Relaxed crystal structures

MgSe (P42/mmc), relaxed in r2SCAN:
{"group": "P4_2/mmc", "cell": {"a": 3.937, "c": 6.63}, "sites": [["Se", "2c", 0, 0.5, 0], ["Mg", "2e", 0, 0, 0.25]]}

MgSe (Fm-3m), relaxed in r2SCAN:
{"group": "Fm-3m", "cell": {"a": 12.189}, "sites": [["Mg", "32f", 0.1287, 0.1287, 0.1287], ["Se", "8c", 0.25, 0.25, 0.25], ["Se", "24e", 0.2414, 0, 0]]}

MgSe (I4/mcm), relaxed in r2SCAN:
{"group": "I4/mcm", "cell": {"a": 8.933, "c": 5.524}, "sites": [["Mg", "8h", 0.1425, 0.6425, 0], ["Se", "8h", 0.3481, 0.8481, 0]]}

MgSe (P-62m), relaxed in r2SCAN:
{"group": "P-62m", "cell": {"a": 6.924, "c": 3.863}, "sites": [["Mg", "3g", 0.294, 0, 0.5], ["Se", "1a", 0, 0, 0], ["Se", "2d", "1/3", "2/3", 0.5]]}

MgSe (I-43d), relaxed in r2SCAN:
{"group": "I-43d", "cell": {"a": 8.471}, "sites": [["Mg", "12a", 0.375, 0, 0.25], ["Se", "12b", 0.875, 0, 0.25]]}

MgSe (Pnma), relaxed in r2SCAN:
{"group": "Pnma", "cell": {"a": 6.63, "b": 4.387, "c": 7.399}, "sites": [["Mg", "4c", 0.1613, 0.25, 0.0995], ["Se", "4c", 0.2648, 0.25, 0.4308]]}
